Relaxed surfaces of W4Mo (I4/m)

Miller indices refer to the conventional cell with roughly a = 7.1 Å, c = 3.2 Å. A slab's termination, or an adsorbate's site, needn't be the most stable one. Unless it was free, the lattice is the bulk crystal's, which may come from another functional.

A (310) slab (6 Mo and 24 W atoms), relaxed in r2SCAN:
30
Lattice="3.1645 0 0 1.5823 11.1912 0 0 0 25.9347" pbc="T T F"
Mo 1.582 4.477 7.439
W 1.582 8.954 7.445
W 1.582 0.002 7.457
W 3.165 2.233 7.457
W 3.165 6.719 7.467
Mo 0 -0.001 9.607
W 1.582 2.237 9.605
W 3.165 4.474 9.592
W 1.582 6.716 9.606
W 3.165 8.958 9.605
W 1.582 -0.001 11.849
W 3.165 2.24 11.848
W 1.582 4.478 11.847
Mo 3.165 6.714 11.845
W 1.582 8.952 11.849
W 0 0.001 14.085
Mo 1.582 2.239 14.09
W 3.165 4.475 14.088
W 1.582 6.713 14.086
W 3.165 8.954 14.086
W 3.165 2.237 16.329
W 1.582 4.479 16.342
W 3.165 6.716 16.33
Mo 1.582 8.954 16.327
W 3.165 11.186 16.329
W 1.582 2.234 18.467
Mo 3.165 4.476 18.496
W 1.582 6.72 18.478
W 3.165 8.951 18.478
W 1.582 11.19 18.49

A (121) slab (6 Mo and 24 W atoms), relaxed in r2SCAN:
30
Lattice="5.249 0 0 1.4309 6.7478 0 0 0 25.933" pbc="T T F"
Mo 5.726 4.726 7.429
W 3.811 0.68 7.457
W 0.961 2.019 7.453
W 3.346 3.371 7.457
W 2.856 6.076 7.457
W 2.384 1.349 9.606
W 4.772 2.701 9.604
W 1.907 4.051 9.597
W 4.296 5.398 9.598
Mo 1.431 6.744 9.599
W 3.82 0.674 11.85
Mo 0.953 2.023 11.847
W 3.336 3.374 11.848
W 5.725 4.723 11.849
W 2.863 6.073 11.847
W 2.386 1.349 14.084
W 4.774 2.697 14.085
Mo 1.908 4.048 14.086
W 4.291 5.397 14.083
W 6.678 6.746 14.086
W 3.814 0.674 16.335
W 0.955 2.02 16.336
W 3.339 3.37 16.329
W 5.726 4.722 16.327
Mo 2.861 6.075 16.334
Mo 2.385 1.346 18.504
W 4.765 2.7 18.476
W 1.9 4.052 18.48
W 4.3 5.392 18.476
W 1.436 6.743 18.476

A (110) slab (3 Mo and 12 W atoms), relaxed in r2SCAN with the first 5 atoms held:
15
Lattice="3.1645 0 0 1.5823 5.0049 0 0 0 28.7531" pbc="T T F"
Mo 1.582 0 12.375
W 3.165 2 13.376
W 1.582 4.003 14.375
W 1.582 1.002 15.38
W 3.165 3.005 16.378
Mo 3.165 0.086 7.553
W 1.582 1.937 8.394
W 3.164 3.997 9.343
W 3.165 1.008 10.391
W 1.582 3.017 11.37
Mo 1.582 4.996 17.383
W 1.582 1.995 18.368
W 3.165 4.02 19.402
W 3.165 1.06 20.379
W 1.583 2.955 21.184

A (210) slab (14 Mo and 56 W atoms), relaxed in r2SCAN:
70
Lattice="6.329 0 0 0 15.8268 0 0 0 25.8188" pbc="T T F"
Mo 0.008 0.162 7.57
W 1.563 2.234 7.869
W 4.771 2.235 7.87
W 0 4.373 8.099
W 3.168 4.413 8.092
W 1.582 6.605 8.422
W 4.75 6.614 8.424
W 0.002 8.844 8.71
W 3.163 8.827 8.701
Mo 1.582 11.059 8.985
Mo 4.749 11.061 8.98
W 3.169 13.279 9.331
W 6.327 13.259 9.295
W 1.574 15.514 9.555
W 4.759 15.513 9.556
W 3.166 1.884 9.941
W 0.001 1.916 9.97
W 1.585 4.118 10.263
W 4.745 4.117 10.258
Mo 0 6.316 10.534
Mo 3.166 6.329 10.55
W 1.582 8.546 10.831
W 4.747 8.547 10.832
W 0 10.77 11.123
W 3.164 10.766 11.125
W 1.585 12.998 11.45
W 4.745 12.994 11.436
W 3.167 15.215 11.82
W 6.328 15.211 11.783
Mo 1.584 1.578 12.157
Mo 4.747 1.588 12.154
W 0 3.801 12.48
W 3.166 3.794 12.469
W 1.583 6.016 12.769
W 4.747 6.013 12.763
W 6.328 8.228 13.049
W 3.165 8.232 13.056
W 1.583 10.443 13.339
W 4.746 10.45 13.349
Mo 3.164 12.656 13.665
Mo 6.327 12.666 13.662
W 1.583 14.86 14.036
W 4.744 14.856 13.999
W 6.327 1.246 14.369
W 3.166 1.251 14.383
W 1.582 3.474 14.696
W 4.747 3.478 14.693
W 0 5.698 14.987
W 3.164 5.697 14.987
Mo 1.582 7.928 15.284
Mo 4.746 7.915 15.269
W 3.166 10.127 15.561
W 6.326 10.126 15.555
W 1.582 12.328 15.848
W 4.745 12.361 15.878
W 0.009 14.557 16.264
W 3.152 14.558 16.263
W 1.584 0.985 16.524
W 4.743 0.965 16.488
Mo 0.001 3.185 16.834
Mo 3.162 3.183 16.838
W 1.58 5.401 17.109
W 4.748 5.417 17.118
W 0 7.639 17.397
W 3.162 7.63 17.395
W 4.743 9.831 17.726
W 1.582 9.871 17.72
W 0.019 12.01 17.949
W 3.14 12.009 17.949
Mo 1.574 14.082 18.249

A (501) slab (8 Mo and 32 W atoms), relaxed in r2SCAN:
40
Lattice="7.078 0 0 3.539 8.6668 0 0 0 23.789" pbc="T T F"
W 5.608 4.099 7.55
Mo 3.485 5.813 7.527
W 2.779 0.629 7.551
W 7.721 2.367 7.572
W 8.423 7.567 7.565
Mo 7.057 0.017 8.647
W 4.933 1.751 8.649
W 2.818 3.489 8.642
W 7.765 5.216 8.649
W 5.644 6.947 8.641
W 2.859 6.335 9.946
W 2.147 1.134 9.955
Mo 7.107 2.87 9.954
W 4.98 4.606 9.954
W 7.809 8.069 9.959
W 6.38 0.573 11.218
W 4.254 2.306 11.22
W 2.131 4.039 11.219
Mo 7.084 5.772 11.22
W 4.96 7.505 11.226
Mo 3.533 0.005 12.569
W 1.408 1.738 12.57
W 6.363 3.47 12.569
W 4.237 5.203 12.571
W 9.196 6.938 12.563
W 5.637 1.171 13.835
Mo 3.51 2.906 13.835
W 8.47 4.642 13.833
W 6.347 6.375 13.83
W 4.219 8.108 13.843
W 2.851 0.561 15.14
W 7.799 2.288 15.147
W 5.684 4.025 15.14
Mo 3.56 5.76 15.142
W 8.512 7.496 15.148
W 5.009 1.678 16.239
W 2.896 3.409 16.217
W 7.838 5.147 16.238
W 5.733 6.877 16.224
Mo 3.592 8.63 16.262

A (231) slab (14 Mo and 56 W atoms), relaxed in r2SCAN:
70
Lattice="5.249 0 0 -0.4795 18.1053 0 0 0 26.4172" pbc="T T F"
Mo 4.733 17.949 7.543
W 0.003 7.618 7.903
W 2.453 16.768 7.869
W 0.017 15.506 8.143
W 2.925 6.42 8.173
W 0.503 5.15 8.467
W 2.87 14.228 8.459
W 3.361 3.86 8.778
W 0.466 12.894 8.785
Mo 0.952 2.535 9.075
Mo 3.334 11.58 9.073
W 3.818 1.191 9.336
W 0.958 10.298 9.4
W 3.818 8.952 9.669
W 0.95 18.017 9.689
W 1.432 7.655 10.021
W 3.809 16.682 10.09
W 4.282 6.319 10.409
W 1.428 15.386 10.4
Mo 1.909 5.024 10.712
Mo 4.297 14.063 10.713
W 4.77 3.699 11.024
W 1.912 12.764 11.027
W 4.756 11.45 11.34
W 2.372 2.401 11.351
W -0.026 1.093 11.706
W 2.362 10.148 11.681
W -0.03 8.842 12.027
W 2.367 17.902 12.054
Mo 2.848 7.539 12.38
Mo -0.006 16.592 12.395
W 0.473 6.231 12.718
W 2.86 15.286 12.741
W 0.474 13.979 13.046
W 3.339 4.928 13.057
W 0.953 3.619 13.361
W 3.339 12.673 13.371
W 3.82 2.317 13.699
W 0.953 11.366 13.676
Mo 1.445 1.008 14.037
Mo 3.82 10.061 14.022
W 1.446 8.75 14.363
W 3.843 17.811 14.39
W 4.319 7.454 14.712
W 1.451 16.504 14.736
W 1.921 6.146 15.066
W 4.307 15.202 15.077
W 4.772 4.848 15.393
W 1.902 13.888 15.391
Mo 2.384 3.523 15.706
Mo 4.765 12.589 15.704
W 0.01 2.228 16.009
W 2.385 11.266 16.017
W 0.004 9.971 16.327
W 2.86 0.892 16.397
W 2.863 8.636 16.728
W -0.005 17.7 16.748
W 2.855 16.355 17.017
W 0.475 7.356 17.081
Mo 3.34 6.012 17.342
Mo 0.479 15.072 17.344
W 0.932 4.687 17.639
W 3.347 13.758 17.632
W 3.789 3.397 17.95
W 0.943 12.424 17.958
W 1.367 2.127 18.245
W 3.796 11.146 18.274
W 4.29 0.929 18.514
W 1.36 9.885 18.548
Mo 4.329 8.703 18.874

A (321) slab (7 Mo and 28 W atoms), relaxed in r2SCAN:
35
Lattice="5.249 0 0 -2.3848 9.0526 0 0 0 26.087" pbc="T T F"
W 1.055 1.991 7.623
W 2.416 4.222 7.906
Mo -1.387 6.544 8.171
W -0.002 8.89 8.498
W 3.862 2.125 8.762
W 0.002 4.453 9.034
W 1.451 6.736 9.343
Mo 2.838 9.027 9.638
W 1.432 2.307 10.063
W 2.847 4.61 10.381
W -0.964 6.924 10.676
W 2.852 0.185 11.017
Mo 4.293 2.503 11.37
W 0.465 4.815 11.696
W 1.898 7.134 12.022
W 0.472 0.393 12.357
W 1.913 2.712 12.731
Mo 3.341 5.028 13.044
W -0.479 7.345 13.356
W 3.346 0.611 13.73
W -0.464 2.923 14.065
W 0.969 5.242 14.391
Mo 2.39 7.554 14.717
W 0.966 0.819 15.07
W 2.398 3.133 15.411
W -1.414 5.447 15.706
W 0.001 7.75 16.024
Mo 3.844 1.03 16.449
W -0.018 3.321 16.744
W 1.432 5.604 17.053
W 2.82 7.932 17.325
W 1.436 1.167 17.589
Mo 2.82 3.513 17.916
W -0.983 5.835 18.181
W 0.378 8.066 18.464
